Relaxed structures: Fm-3m Al(111) on Fm-3m ZrC(100)

5 cells of Al(111) on 3 of ZrC(100), with [1-21] along [001]; the film is strained by +0.4% and −3.4% in the plane and +1.5% along its normal. The learned potential PET-MAD placed the film on the substrate, for up to three pairs of terminations. DFT then relaxed up to 6 Å on each side of the interface, with the rest of the substrate held and the rest of the film rigid, and the same atoms of each slab alone.

The interface (Al30C15Zr15), relaxed in r2SCAN+rVV10:
60
Lattice="3.3272 3.3272 0 -6.6543 3.3272 0 0 0 38.4" pbc="T T F"
C -1.665 1.66 7.292
C -4.992 4.987 7.292
C -1.665 4.987 7.292
Zr -3.33 3.326 7.368
Zr -0.003 3.326 7.368
Zr 3.324 3.326 7.368
C -3.33 3.325 9.622
C -0.003 3.325 9.622
C 3.324 3.325 9.622
Zr -1.665 1.665 9.66
Zr 1.662 1.665 9.66
Zr -1.665 4.992 9.66
Zr 0 0 11.981
C -1.664 1.664 11.981
C 1.664 1.664 11.981
Zr -3.327 3.327 11.981
Zr 0 3.327 11.981
C -1.664 4.991 11.981
Zr -1.67 1.666 14.313
Zr 1.658 1.66 14.306
C 3.327 3.327 14.344
Zr -1.661 4.982 14.313
C -3.327 3.321 14.374
C -0.003 3.327 14.371
Zr -3.334 6.645 16.54
Zr -3.328 3.321 16.622
Zr -0.006 3.329 16.627
C -1.658 1.649 16.701
C -4.984 4.993 16.682
C -1.681 4.993 16.704
Al -1.356 1.365 18.714
Al 1.564 1.567 18.725
Al -1.967 5.295 18.723
Al -3.112 3.105 19.724
Al -0.214 3.536 19.708
Al 2.742 2.753 20.897
Al -2.482 1.421 21.814
Al 0.143 2.039 21.81
Al -4.635 3.509 21.804
Al -1.919 4.228 21.79
Al 0.574 0.598 24.111
Al -1.422 2.594 24.111
Al 1.24 3.26 24.111
Al -3.418 4.59 24.111
Al -0.756 5.256 24.111
Al -0.978 1.042 26.442
Al 1.683 1.707 26.442
Al -2.975 3.038 26.442
Al -0.313 3.703 26.442
Al -2.309 5.7 26.442
Al -2.509 1.502 28.767
Al 0.152 2.167 28.767
Al 2.814 2.832 28.767
Al -4.506 3.498 28.767
Al -1.844 4.163 28.767
Al 0.602 0.63 31.11
Al -1.394 2.626 31.11
Al 1.267 3.292 31.11
Al -3.391 4.623 31.11
Al -0.729 5.288 31.11

The strained slab of Fm-3m Al(111) alone (Al30), relaxed in r2SCAN+rVV10:
30
Lattice="3.3272 3.3272 0 -6.6543 3.3272 0 0 0 25.6" pbc="T T F"
Al -1.004 0.944 6.943
Al -3 2.94 6.943
Al -0.338 3.605 6.943
Al -4.996 4.936 6.943
Al -2.335 5.602 6.943
Al -2.571 1.423 9.258
Al 0.091 2.088 9.258
Al 2.753 2.753 9.258
Al -4.567 3.419 9.258
Al -1.905 4.084 9.258
Al 0.54 0.558 11.633
Al -1.456 2.555 11.633
Al 1.206 3.22 11.633
Al -3.453 4.551 11.633
Al -0.791 5.216 11.633
Al -1.013 1.002 13.964
Al 1.649 1.667 13.964
Al -3.009 2.998 13.964
Al -0.347 3.664 13.964
Al -2.343 5.66 13.964
Al -2.544 1.462 16.289
Al 0.118 2.127 16.289
Al 2.78 2.793 16.289
Al -4.54 3.458 16.289
Al -1.878 4.124 16.289
Al 0.568 0.59 18.633
Al -1.429 2.587 18.633
Al 1.233 3.252 18.633
Al -3.425 4.583 18.633
Al -0.763 5.249 18.633
